Relaxed structures from a DFT study of interstitial Cr at the extrinsic stacking fault on (111) in Si (Fd-3m)

They can include metastable forms and reference structures, such as a clean host or a free molecule. Learned potentials proposed many of the starting structures, and made any amorphous part.

A guest at one site (CrSi240, charge +1, net moment 5 μB), relaxed in r2SCAN:
241
Lattice="11.5496 -6.6682 0 0 13.3363 0 0 0 31.4698" pbc="T T T"
Si 11.548 -6.668 2.346
Si 5.774 -3.333 2.344
Si 9.623 -3.333 2.346
Si 3.849 0 2.346
Si 7.701 -0.001 2.349
Si 11.548 0.001 2.346
Si 1.924 3.335 2.345
Si 5.774 3.335 2.346
Si 9.623 3.335 2.344
Si 3.849 6.669 2.346
Si 7.696 6.667 2.349
Si 1.924 10.006 2.349
Si 7.698 -4.445 3.126
Si 11.548 -4.445 3.127
Si 1.924 -1.109 3.13
Si 5.774 -1.111 3.126
Si 9.625 -1.111 3.13
Si 3.849 2.223 3.127
Si 7.699 2.223 3.126
Si 11.548 2.224 3.126
Si 1.924 5.558 3.127
Si 5.773 5.557 3.13
Si 9.623 5.557 3.126
Si 3.849 8.892 3.126
Si 7.699 -4.444 5.481
Si 11.548 -4.445 5.482
Si 1.923 -1.111 5.484
Si 5.772 -1.111 5.481
Si 9.623 -1.111 5.484
Si 3.848 2.223 5.482
Si 7.698 2.224 5.481
Si 11.548 2.223 5.481
Si 1.923 5.558 5.482
Si 5.773 5.558 5.484
Si 9.624 5.558 5.481
Si 3.849 8.891 5.481
Si 9.623 -5.556 6.263
Si 7.697 -2.221 6.262
Si 11.548 -2.222 6.264
Si 1.924 1.113 6.264
Si 5.774 1.112 6.263
Si 9.622 1.113 6.262
Si 3.848 4.446 6.264
Si 7.7 4.447 6.262
Si 11.548 4.444 6.262
Si 1.924 7.781 6.263
Si 5.775 7.782 6.262
Si 3.849 11.113 6.262
Si 9.622 -5.556 8.618
Si 7.694 -2.22 8.616
Si 11.547 -2.221 8.618
Si 1.923 1.111 8.618
Si 5.774 1.112 8.618
Si 9.619 1.114 8.616
Si 3.849 4.447 8.618
Si 7.702 4.448 8.616
Si 11.548 4.442 8.616
Si 1.923 7.781 8.618
Si 5.777 7.782 8.616
Si 3.848 11.11 8.616
Si 5.773 -3.333 9.403
Si 9.619 -3.331 9.393
Si 3.849 -0.004 9.393
Si 7.698 0.001 9.402
Si 11.544 0.004 9.393
Si 1.923 3.335 9.397
Si 5.778 3.337 9.393
Si 9.623 3.335 9.403
Si 3.852 6.672 9.393
Si 7.699 6.669 9.402
Si 11.548 6.664 9.393
Si 1.923 10.002 9.402
Si 9.612 -3.33 11.744
Si 3.85 -0.01 11.744
Si 11.54 0.008 11.744
Si 1.923 3.335 11.75
Si 5.784 3.338 11.744
Si 3.856 6.676 11.744
Si 11.546 6.658 11.744
Si 5.773 -3.334 11.758
Si 7.698 0.001 11.757
Si 9.623 3.335 11.758
Si 7.698 6.669 11.757
Si 1.923 10.002 11.757
Si 11.534 -4.453 12.506
Si 1.923 -1.11 12.542
Si 5.775 -1.112 12.546
Si 9.624 -1.111 12.542
Si 3.862 2.215 12.506
Si 7.7 2.223 12.546
Si 11.548 2.225 12.546
Si 1.923 5.574 12.506
Si 5.773 5.557 12.542
Si 9.622 5.556 12.546
Si 3.849 8.893 12.546
Si 7.697 8.891 12.546
Si 11.51 -4.467 14.872
Si 7.696 -4.445 14.922
Si 5.775 -1.113 14.922
Si 9.62 -1.109 14.918
Si 3.888 2.201 14.872
Si 7.701 2.223 14.922
Si 11.547 2.225 14.922
Si 1.924 5.602 14.872
Si 5.777 5.559 14.918
Si 9.623 5.555 14.922
Si 3.85 8.894 14.922
Si 1.924 12.221 14.918
Si 1.924 3.334 15.473
Si 5.774 -3.334 15.715
Si 9.621 -3.329 15.707
Si 3.847 -0.004 15.707
Si 7.697 0.001 15.712
Si 11.543 0.001 15.707
Si 5.777 3.339 15.707
Si 9.624 3.334 15.715
Si 3.854 6.669 15.707
Si 7.7 6.67 15.712
Si 1.924 10.001 15.712
Si 0.001 13.332 15.707
Si 1.925 3.335 17.747
Si 5.775 -3.334 18.068
Si 9.617 -3.343 18.066
Si 3.862 -0.001 18.066
Si 7.704 -0.002 18.066
Si 5.782 3.325 18.066
Si 9.624 3.335 18.068
Si 0.005 6.68 18.066
Si 3.845 6.68 18.066
Si 7.695 6.666 18.066
Si 11.537 6.668 18.066
Si 1.925 10.008 18.066
Si 1.925 1.119 18.8
Si 0.006 4.442 18.8
Si 3.843 4.442 18.8
Si 3.849 -2.223 18.862
Si 7.699 -2.222 18.862
Si 5.78 1.108 18.862
Si 9.624 1.112 18.862
Si 7.7 4.446 18.862
Si 1.925 7.787 18.862
Si 5.775 7.78 18.862
Si 9.618 7.777 18.862
Si 0 11.113 18.862
Cr 1.925 3.335 20.051
Si 3.85 -2.223 21.237
Si 7.699 -2.222 21.237
Si 5.781 1.108 21.236
Si 9.624 1.112 21.237
Si 7.7 4.446 21.237
Si 1.925 7.787 21.236
Si 5.776 7.78 21.237
Si 9.619 7.776 21.236
Si 0 11.113 21.237
Si 1.925 1.119 21.301
Si 0.007 4.442 21.301
Si 3.843 4.442 21.301
Si 5.775 -3.334 22.033
Si 9.618 -3.344 22.034
Si 3.863 -0.001 22.034
Si 7.704 -0.002 22.033
Si 5.783 3.324 22.034
Si 9.625 3.334 22.033
Si 0.006 6.68 22.034
Si 3.845 6.68 22.034
Si 7.696 6.666 22.033
Si 11.537 6.667 22.034
Si 1.925 10.007 22.033
Si 1.925 3.334 22.356
Si 5.775 -3.334 24.389
Si 9.621 -3.33 24.394
Si 3.849 -0.005 24.395
Si 7.698 0.001 24.388
Si 11.545 0.002 24.395
Si 5.778 3.338 24.395
Si 9.625 3.334 24.389
Si 3.855 6.67 24.395
Si 7.701 6.669 24.388
Si 1.925 10.001 24.388
Si 0.001 13.332 24.395
Si 1.925 3.334 24.634
Si 11.51 -4.468 25.228
Si 5.777 -1.113 25.177
Si 9.622 -1.109 25.179
Si 3.89 2.2 25.228
Si 7.702 2.222 25.177
Si 1.925 5.603 25.228
Si 5.778 5.559 25.179
Si 9.623 5.555 25.177
Si 0 8.894 25.177
Si 3.85 8.894 25.177
Si 7.698 8.89 25.177
Si 1.925 12.221 25.179
Si 7.698 -4.445 27.535
Si 5.775 -1.112 27.535
Si 9.623 -1.11 27.536
Si 7.701 2.223 27.535
Si 5.776 5.558 27.536
Si 9.624 5.556 27.535
Si 0 8.892 27.535
Si 3.85 8.892 27.535
Si 1.925 12.224 27.536
Si 11.534 -4.454 27.575
Si 3.865 2.214 27.575
Si 1.925 5.575 27.575
Si 3.851 -2.222 28.319
Si 7.7 -2.223 28.319
Si 11.545 -2.22 28.328
Si 1.925 1.107 28.328
Si 5.789 1.103 28.339
Si 9.626 1.112 28.319
Si 3.854 4.448 28.328
Si 7.7 4.445 28.319
Si 1.925 7.797 28.339
Si 5.774 7.781 28.319
Si 9.61 7.772 28.339
Si -0.001 11.114 28.319
Si 3.85 -2.222 30.676
Si 7.699 -2.223 30.676
Si 11.547 -2.221 30.682
Si 1.924 1.11 30.682
Si 5.781 1.108 30.69
Si 9.624 1.112 30.676
Si 3.851 4.447 30.682
Si 7.699 4.445 30.676
Si 1.924 7.788 30.69
Si 5.774 7.78 30.676
Si 9.617 7.776 30.69
Si -0.001 11.114 30.676
Si 5.774 -3.333 31.458
Si 9.622 -3.334 31.462
Si 3.851 -0.001 31.462
Si 7.705 -0.003 31.465
Si 1.924 3.335 31.46
Si 5.776 3.334 31.462
Si 9.624 3.335 31.458
Si -0.001 6.671 31.462
Si 3.85 6.671 31.462
Si 7.694 6.666 31.465
Si 11.548 6.667 31.462
Si 1.924 10.009 31.465

A guest at one site (CrSi240, charge +1, net moment 5 μB), relaxed in r2SCAN:
241
Lattice="11.5496 -6.6682 0 0 13.3363 0 0 0 31.4698" pbc="T T T"
Si 5.775 -3.334 2.345
Si 9.624 -3.334 2.345
Si 0 0 2.345
Si 3.85 0 2.345
Si 7.699 0 2.345
Si 1.925 3.334 2.345
Si 5.775 3.334 2.345
Si 9.625 3.334 2.345
Si 0 6.668 2.345
Si 3.85 6.668 2.345
Si 7.7 6.668 2.345
Si 1.925 10.002 2.345
Si 7.7 -4.445 3.128
Si 1.925 -1.111 3.128
Si 5.775 -1.111 3.128
Si 9.624 -1.111 3.127
Si 0 2.223 3.128
Si 3.85 2.223 3.128
Si 7.7 2.223 3.128
Si 1.925 5.557 3.128
Si 5.775 5.557 3.128
Si 9.625 5.557 3.127
Si 0 8.891 3.128
Si 3.85 8.89 3.127
Si 7.7 -4.445 5.485
Si 1.925 -1.112 5.484
Si 5.775 -1.112 5.484
Si 9.623 -1.111 5.484
Si -0.001 2.223 5.484
Si 3.85 2.223 5.485
Si 7.7 2.223 5.484
Si 1.924 5.557 5.484
Si 5.775 5.557 5.484
Si 9.626 5.557 5.484
Si 0 8.891 5.485
Si 3.85 8.89 5.484
Si 9.624 -5.557 6.268
Si 7.7 -2.223 6.268
Si 11.548 -2.222 6.265
Si 1.925 1.111 6.267
Si 5.775 1.111 6.267
Si 9.625 1.112 6.268
Si 3.85 4.446 6.267
Si 7.701 4.446 6.265
Si 1.925 7.78 6.268
Si 5.775 7.78 6.268
Si 0 11.114 6.268
Si 3.85 11.112 6.265
Si 9.624 -5.557 8.625
Si 7.7 -2.223 8.625
Si 11.545 -2.22 8.621
Si 1.923 1.11 8.623
Si 5.776 1.11 8.623
Si 9.625 1.112 8.625
Si 3.85 4.447 8.623
Si 7.703 4.448 8.621
Si 1.924 7.78 8.625
Si 5.775 7.78 8.625
Si 0 11.113 8.625
Si 3.85 11.109 8.621
Si 5.775 -3.334 9.408
Si 9.624 -3.334 9.408
Si -0.001 0 9.407
Si 3.85 -0.004 9.398
Si 7.701 0 9.407
Si 1.921 3.336 9.398
Si 5.778 3.336 9.398
Si 9.625 3.334 9.408
Si 0 6.669 9.408
Si 3.85 6.669 9.407
Si 7.7 6.669 9.408
Si 1.924 10.002 9.408
Si 9.623 -3.334 11.764
Si 3.85 -0.02 11.752
Si 7.701 -0.001 11.762
Si 11.548 0.001 11.764
Si 1.908 3.344 11.752
Si 5.791 3.344 11.752
Si 9.626 3.335 11.764
Si 3.849 6.67 11.762
Si 7.701 6.669 11.764
Si 11.548 6.667 11.763
Si 1.924 10.001 11.764
Si 5.775 10.001 11.764
Si 3.85 2.223 12.469
Si 7.7 -4.445 12.553
Si 11.546 -4.448 12.553
Si 5.779 -1.113 12.553
Si 9.625 -1.112 12.553
Si 7.703 2.22 12.553
Si 1.925 5.561 12.553
Si 5.774 5.561 12.553
Si 9.624 5.556 12.553
Si 0 8.891 12.553
Si 3.85 8.892 12.553
Si 1.921 12.223 12.553
Si 3.85 2.223 14.823
Si 11.542 -4.452 14.929
Si 7.7 -4.445 14.929
Si 5.784 -1.114 14.929
Si 9.626 -1.112 14.927
Si 7.707 2.216 14.929
Si 1.927 5.567 14.929
Si 5.773 5.567 14.929
Si 9.623 5.556 14.927
Si 0 8.891 14.929
Si 3.85 8.893 14.927
Si 1.915 12.222 14.929
Si 9.622 -3.332 15.721
Si 3.85 -0.019 15.711
Si 7.703 -0.002 15.721
Si 11.546 0.001 15.721
Si 1.908 3.344 15.711
Si 5.791 3.344 15.711
Si 9.627 3.337 15.721
Si 3.85 6.673 15.721
Si 7.703 6.669 15.721
Si 11.545 6.666 15.721
Si 1.926 9.999 15.721
Si 5.774 9.999 15.721
Cr 3.85 2.223 17.302
Si 9.605 -3.336 18.073
Si 3.85 -0.109 18.114
Si 7.706 -0.003 18.071
Si 11.542 0.018 18.073
Si 9.644 3.332 18.073
Si 1.831 3.389 18.114
Si 5.869 3.389 18.114
Si 3.85 6.676 18.071
Si 7.707 6.687 18.073
Si 11.544 6.665 18.071
Si 1.913 9.987 18.073
Si 5.787 9.987 18.073
Si 9.63 -5.55 18.877
Si 7.691 -2.221 18.877
Si 11.479 -2.182 18.903
Si 1.91 1.103 18.881
Si 5.79 1.103 18.881
Si 9.62 1.118 18.877
Si 3.85 4.464 18.881
Si 7.77 4.486 18.902
Si 1.922 7.772 18.877
Si 5.778 7.772 18.877
Si 3.85 11.033 18.903
Si 0.008 11.115 18.877
Si 9.626 -5.554 21.251
Si 7.698 -2.222 21.251
Si 11.542 -2.218 21.272
Si 1.927 1.113 21.254
Si 5.773 1.113 21.254
Si 9.624 1.114 21.251
Si 3.85 4.444 21.254
Si 7.708 4.45 21.272
Si 1.924 7.778 21.251
Si 5.776 7.778 21.251
Si 0.002 11.114 21.251
Si 3.85 11.105 21.272
Si 9.618 -3.335 22.047
Si 0 0 22.038
Si 3.85 -0.001 22.04
Si 7.701 0 22.038
Si 11.548 0.007 22.047
Si 1.924 3.335 22.04
Si 5.776 3.335 22.04
Si 9.632 3.333 22.047
Si 3.85 6.669 22.038
Si 7.702 6.675 22.047
Si 1.921 9.998 22.047
Si 5.78 9.998 22.047
Si 5.776 -3.336 24.4
Si 9.622 -3.334 24.4
Si 0.001 0.001 24.394
Si 3.85 -0.001 24.396
Si 7.699 0.001 24.394
Si 1.924 3.335 24.396
Si 5.776 3.335 24.396
Si 9.627 3.334 24.4
Si -0.001 6.67 24.4
Si 3.85 6.667 24.394
Si 7.701 6.67 24.4
Si 1.924 10.001 24.4
Si 7.7 -4.445 25.185
Si 1.925 -1.111 25.179
Si 5.775 -1.111 25.179
Si 9.623 -1.11 25.179
Si 0 2.223 25.179
Si 3.85 2.223 25.177
Si 7.7 2.223 25.179
Si 1.925 5.558 25.179
Si 5.775 5.558 25.179
Si 9.626 5.558 25.179
Si 0 8.891 25.185
Si 3.85 8.89 25.179
Si 7.7 -4.445 27.54
Si 1.925 -1.111 27.536
Si 5.775 -1.111 27.536
Si 9.624 -1.111 27.536
Si 0 2.223 27.536
Si 3.85 2.223 27.535
Si 7.699 2.223 27.536
Si 1.925 5.557 27.536
Si 5.775 5.557 27.536
Si 9.625 5.557 27.536
Si 0 8.891 27.54
Si 3.85 8.89 27.536
Si 9.625 -5.557 28.32
Si 3.85 -2.223 28.318
Si 7.699 -2.222 28.32
Si 1.925 1.112 28.318
Si 5.775 1.112 28.318
Si 9.624 1.112 28.32
Si 0 4.446 28.318
Si 3.85 4.445 28.318
Si 7.7 4.446 28.318
Si 1.925 7.779 28.32
Si 5.774 7.779 28.32
Si 0 11.115 28.32
Si 9.625 -5.557 30.676
Si 3.85 -2.223 30.675
Si 7.699 -2.222 30.676
Si 1.925 1.112 30.675
Si 5.774 1.112 30.675
Si 9.624 1.112 30.676
Si 0 4.446 30.675
Si 3.85 4.445 30.675
Si 7.7 4.446 30.675
Si 1.925 7.779 30.676
Si 5.774 7.779 30.676
Si 0 11.114 30.676
Si 5.775 -3.334 31.458
Si 9.625 -3.334 31.458
Si 0.001 0.001 31.459
Si 3.85 0 31.458
Si 7.699 0.001 31.459
Si 1.925 3.334 31.458
Si 5.775 3.334 31.458
Si 9.625 3.335 31.458
Si 0 6.668 31.458
Si 3.85 6.668 31.459
Si 7.7 6.668 31.458
Si 1.925 10.002 31.458

A guest at one site (CrSi240, charge +1, net moment 5 μB), relaxed in r2SCAN:
241
Lattice="11.5496 -6.6682 0 0 13.3363 0 0 0 31.4698" pbc="T T T"
Si 9.551 -3.296 2.308
Si 3.86 -0.01 2.326
Si 7.69 0.004 2.333
Si 11.543 -0.01 2.333
Si 1.921 3.348 2.326
Si 9.629 3.334 2.333
Si 5.84 3.372 2.308
Si 3.848 6.658 2.333
Si 7.702 6.672 2.333
Si 11.532 6.658 2.326
Si 1.921 9.92 2.308
Si 5.762 10.002 2.333
Si 11.454 -4.394 3.091
Si 5.775 -1.116 3.136
Si 9.613 -1.095 3.134
Si 7.715 2.219 3.134
Si 11.534 2.205 3.134
Si 3.938 2.274 3.091
Si 1.921 5.56 3.136
Si 5.778 5.573 3.134
Si 9.617 5.553 3.136
Si 3.858 8.874 3.134
Si 7.677 8.887 3.134
Si 1.921 12.117 3.091
Cr 1.92 1.109 3.918
Si 11.53 -4.438 5.5
Si 5.775 -1.116 5.49
Si 9.618 -1.113 5.49
Si 3.862 2.23 5.5
Si 7.698 2.223 5.49
Si 11.546 2.218 5.49
Si 1.921 5.56 5.49
Si 5.773 5.556 5.49
Si 9.616 5.553 5.49
Si 3.845 8.887 5.49
Si 7.694 8.891 5.49
Si 1.921 12.205 5.5
Si 3.856 -2.227 6.279
Si 7.698 -2.226 6.281
Si 5.778 1.102 6.279
Si 9.621 1.109 6.28
Si 7.694 4.443 6.281
Si 11.536 4.441 6.279
Si -0.001 4.453 6.279
Si 3.843 4.453 6.279
Si 1.921 7.78 6.281
Si 5.771 7.778 6.28
Si 9.614 7.77 6.279
Si 1.921 1.11 6.389
Si 7.695 -2.224 8.637
Si 11.542 -2.223 8.637
Si 5.774 1.112 8.637
Si 9.621 1.109 8.636
Si 3.85 4.445 8.637
Si 7.697 4.444 8.637
Si 11.546 4.44 8.637
Si 1.921 7.776 8.637
Si 5.771 7.778 8.636
Si 9.618 7.78 8.637
Si 3.845 11.108 8.637
Si 1.921 1.109 8.722
Si 9.619 -3.335 9.423
Si 3.863 -0.012 9.435
Si 7.697 -0.002 9.422
Si 11.545 0 9.422
Si 5.773 3.333 9.423
Si 9.62 3.331 9.422
Si 1.921 3.352 9.435
Si 3.846 6.668 9.422
Si 7.695 6.666 9.422
Si 11.529 6.656 9.435
Si 1.921 9.998 9.423
Si 5.772 10 9.422
Si 9.62 -3.335 11.777
Si 3.849 -0.004 11.788
Si 7.696 -0.002 11.777
Si 11.545 -0.002 11.777
Si 1.921 3.336 11.788
Si 5.771 3.333 11.777
Si 9.621 3.332 11.777
Si 3.846 6.666 11.777
Si 7.695 6.667 11.777
Si 11.542 6.664 11.788
Si 1.921 9.999 11.777
Si 5.77 10 11.777
Si 11.544 -4.446 12.567
Si 5.775 -1.116 12.569
Si 9.621 -1.113 12.564
Si 3.848 2.222 12.566
Si 7.696 2.221 12.564
Si 11.545 2.221 12.564
Si 1.921 5.56 12.569
Si 5.771 5.555 12.564
Si 9.617 5.553 12.569
Si 3.846 8.889 12.564
Si 7.695 8.889 12.564
Si 1.921 12.221 12.566
Si 11.545 -4.447 14.942
Si 5.772 -1.114 14.943
Si 9.621 -1.113 14.94
Si 3.847 2.221 14.941
Si 7.696 2.221 14.94
Si 11.546 2.221 14.94
Si 1.921 5.557 14.943
Si 5.771 5.555 14.94
Si 9.62 5.554 14.943
Si 3.846 8.889 14.94
Si 7.696 8.889 14.94
Si 1.921 12.223 14.941
Si 9.62 -3.336 15.726
Si 3.846 -0.002 15.726
Si 7.697 -0.002 15.727
Si 11.545 -0.001 15.727
Si 1.921 3.333 15.726
Si 5.771 3.333 15.726
Si 9.621 3.331 15.727
Si 3.847 6.667 15.727
Si 7.695 6.667 15.727
Si 11.545 6.666 15.726
Si 1.921 10 15.726
Si 5.771 10 15.727
Si 9.621 -3.335 18.079
Si 3.846 -0.002 18.079
Si 7.697 -0.001 18.079
Si 11.546 -0.001 18.079
Si 1.921 3.333 18.079
Si 5.771 3.333 18.079
Si 9.621 3.332 18.079
Si 3.847 6.667 18.079
Si 7.696 6.667 18.079
Si 11.546 6.667 18.079
Si 1.921 10 18.079
Si 5.771 10 18.079
Si 7.696 -2.224 18.864
Si 11.546 -2.224 18.864
Si 1.921 1.11 18.863
Si 5.771 1.11 18.864
Si 9.621 1.11 18.865
Si 3.846 4.444 18.864
Si 7.696 4.444 18.864
Si 11.546 4.444 18.864
Si 1.921 7.778 18.864
Si 5.771 7.778 18.865
Si 9.621 7.778 18.864
Si 3.846 11.112 18.864
Si 7.696 -2.224 21.239
Si 11.546 -2.224 21.239
Si 1.921 1.11 21.238
Si 5.771 1.11 21.239
Si 9.621 1.11 21.24
Si 3.846 4.444 21.239
Si 7.696 4.444 21.239
Si 11.546 4.444 21.239
Si 1.921 7.778 21.239
Si 5.771 7.778 21.24
Si 9.621 7.778 21.239
Si 3.846 11.112 21.239
Si 9.621 -3.336 22.026
Si 3.846 -0.001 22.025
Si 7.696 -0.002 22.026
Si 11.546 -0.001 22.026
Si 1.922 3.332 22.025
Si 5.771 3.333 22.026
Si 9.621 3.333 22.026
Si 3.846 6.667 22.026
Si 7.696 6.667 22.026
Si 11.546 6.667 22.025
Si 1.922 10.001 22.026
Si 5.771 10.001 22.026
Si 9.621 -3.336 24.38
Si 3.846 -0.001 24.379
Si 7.696 -0.002 24.38
Si 11.546 -0.002 24.38
Si 1.921 3.332 24.379
Si 5.771 3.332 24.38
Si 9.621 3.332 24.38
Si 3.846 6.667 24.38
Si 7.696 6.666 24.38
Si 11.546 6.667 24.379
Si 1.921 10 24.38
Si 5.771 10 24.38
Si 11.546 -4.447 25.162
Si 5.77 -1.113 25.16
Si 9.621 -1.113 25.163
Si 3.846 2.221 25.162
Si 7.696 2.221 25.163
Si 11.546 2.221 25.163
Si 1.921 5.554 25.16
Si 5.771 5.555 25.163
Si 9.622 5.556 25.16
Si 3.846 8.889 25.163
Si 7.696 8.889 25.163
Si 1.921 12.223 25.162
Si 11.545 -4.447 27.518
Si 5.769 -1.112 27.516
Si 9.621 -1.113 27.519
Si 3.846 2.221 27.518
Si 7.696 2.221 27.519
Si 11.545 2.221 27.519
Si 1.921 5.553 27.516
Si 5.771 5.556 27.519
Si 9.622 5.556 27.516
Si 3.846 8.889 27.519
Si 7.695 8.889 27.519
Si 1.921 12.223 27.518
Si 7.694 -2.223 28.298
Si 11.546 -2.225 28.302
Si 1.921 1.11 28.299
Si 5.771 1.109 28.302
Si 9.621 1.11 28.304
Si 3.846 4.444 28.302
Si 7.698 4.445 28.298
Si 11.546 4.444 28.302
Si 1.921 7.775 28.298
Si 5.771 7.778 28.304
Si 9.621 7.778 28.302
Si 3.846 11.112 28.302
Si 7.688 -2.22 30.653
Si 11.546 -2.222 30.659
Si 1.921 1.11 30.656
Si 5.773 1.108 30.659
Si 9.621 1.11 30.66
Si 3.846 4.446 30.659
Si 7.703 4.448 30.653
Si 11.543 4.442 30.659
Si 1.921 7.769 30.653
Si 5.771 7.778 30.66
Si 9.618 7.776 30.659
Si 3.848 11.111 30.659
Si 9.615 -3.333 31.426
Si -0.001 0 31.44
Si 3.843 0 31.44
Si 7.697 -0.001 31.447
Si 11.545 -0.001 31.447
Si 1.921 3.329 31.44
Si 5.777 3.336 31.426
Si 9.621 3.331 31.447
Si 3.847 6.667 31.447
Si 7.695 6.667 31.447
Si 1.921 9.994 31.426
Si 5.771 9.999 31.447
